Relaxed structures: monolayer PdSe2 on Pd(110)

The learned potential PET-MAD placed the sheet on the contact. DFT then relaxed the sheet and the contact's outer planes.

The sheet on a slab of the contact (Pd40Se8), relaxed in r2SCAN+rVV10:
48
Lattice="5.6416 0 0 0 11.6931 0 0 0 24.3564" pbc="T T F"
Pd 1.41 1.949 7.025
Pd 4.231 1.949 7.025
Pd 1.41 5.847 7.025
Pd 4.231 5.847 7.025
Pd 1.41 9.744 7.025
Pd 4.231 9.744 7.025
Pd 0 0 8.245
Pd 2.821 0 8.245
Pd 0 3.898 8.245
Pd 2.821 3.898 8.245
Pd 0 7.795 8.245
Pd 2.821 7.795 8.245
Pd 1.41 1.949 9.674
Pd 4.231 1.949 9.674
Pd 1.41 5.847 9.674
Pd 4.231 5.847 9.674
Pd 1.41 9.744 9.674
Pd 4.231 9.744 9.674
Pd 0 0 11.021
Pd 2.821 0 11.021
Pd 0 3.898 11.021
Pd 2.821 3.898 11.021
Pd 0 7.795 11.021
Pd 2.821 7.795 11.021
Pd 1.389 1.931 12.42
Pd 4.246 1.925 12.402
Pd 1.434 5.889 12.414
Pd 4.247 5.878 12.412
Pd 1.388 9.721 12.387
Pd 4.237 9.75 12.4
Pd 2.883 3.889 13.603
Pd 0.036 3.921 13.702
Pd 5.605 7.786 13.745
Pd 2.781 11.658 13.694
Pd 2.855 7.859 13.821
Pd 5.567 11.657 13.798
Se 1.228 1.236 15.402
Se 2.811 9.865 15.413
Se 1.235 7.024 15.654
Se 2.75 4.178 15.897
Pd 3.471 0.47 16.27
Pd 0.577 9.283 16.271
Pd 0.512 3.433 16.407
Pd 3.502 6.405 16.428
Se 0.051 11.49 17.077
Se 4.074 8.616 17.233
Se 4.004 2.624 17.257
Se 5.607 5.607 17.372

The sheet on a slab of the contact (Pd46Se8), relaxed in r2SCAN+rVV10:
54
Lattice="5.6416 0 0 0 11.6931 0 0 0 25.7296" pbc="T T F"
Pd 0 0 7.045
Pd 2.821 0 7.045
Pd 0 3.898 7.045
Pd 2.821 3.898 7.045
Pd 0 7.795 7.045
Pd 2.821 7.795 7.045
Pd 1.41 1.949 8.264
Pd 4.231 1.949 8.264
Pd 1.41 5.847 8.264
Pd 4.231 5.847 8.264
Pd 1.41 9.744 8.264
Pd 4.231 9.744 8.264
Pd 0 0 9.688
Pd 2.821 0 9.688
Pd 0 3.898 9.688
Pd 2.821 3.898 9.688
Pd 0 7.795 9.688
Pd 2.821 7.795 9.688
Pd 1.41 1.949 11.042
Pd 4.231 1.949 11.042
Pd 1.41 5.847 11.042
Pd 4.231 5.847 11.042
Pd 1.41 9.744 11.042
Pd 4.231 9.744 11.042
Pd 0 0 12.402
Pd 2.821 0 12.402
Pd 0 3.898 12.402
Pd 2.821 3.898 12.402
Pd 0 7.795 12.402
Pd 2.821 7.795 12.402
Pd 1.394 1.942 13.708
Pd 4.236 1.933 13.774
Pd 1.425 5.882 13.796
Pd 4.213 5.866 13.813
Pd 1.379 9.713 13.771
Pd 4.27 9.74 13.796
Pd 2.798 11.627 14.994
Pd 2.853 3.885 15.073
Pd 5.625 3.931 15.102
Pd 5.593 7.759 15.14
Pd 2.842 7.88 15.243
Pd 5.57 0.043 15.346
Se 1.348 1.884 16.163
Se 2.636 9.949 16.729
Se 1.149 7.086 17.138
Se 2.735 4.374 17.391
Pd 3.286 0.722 17.468
Pd 0.403 9.361 17.547
Pd 0.462 3.642 17.852
Pd 3.445 6.586 17.933
Se 5.548 11.668 17.869
Se 3.974 2.737 18.645
Se 3.936 8.843 18.61
Se 5.546 5.782 18.913
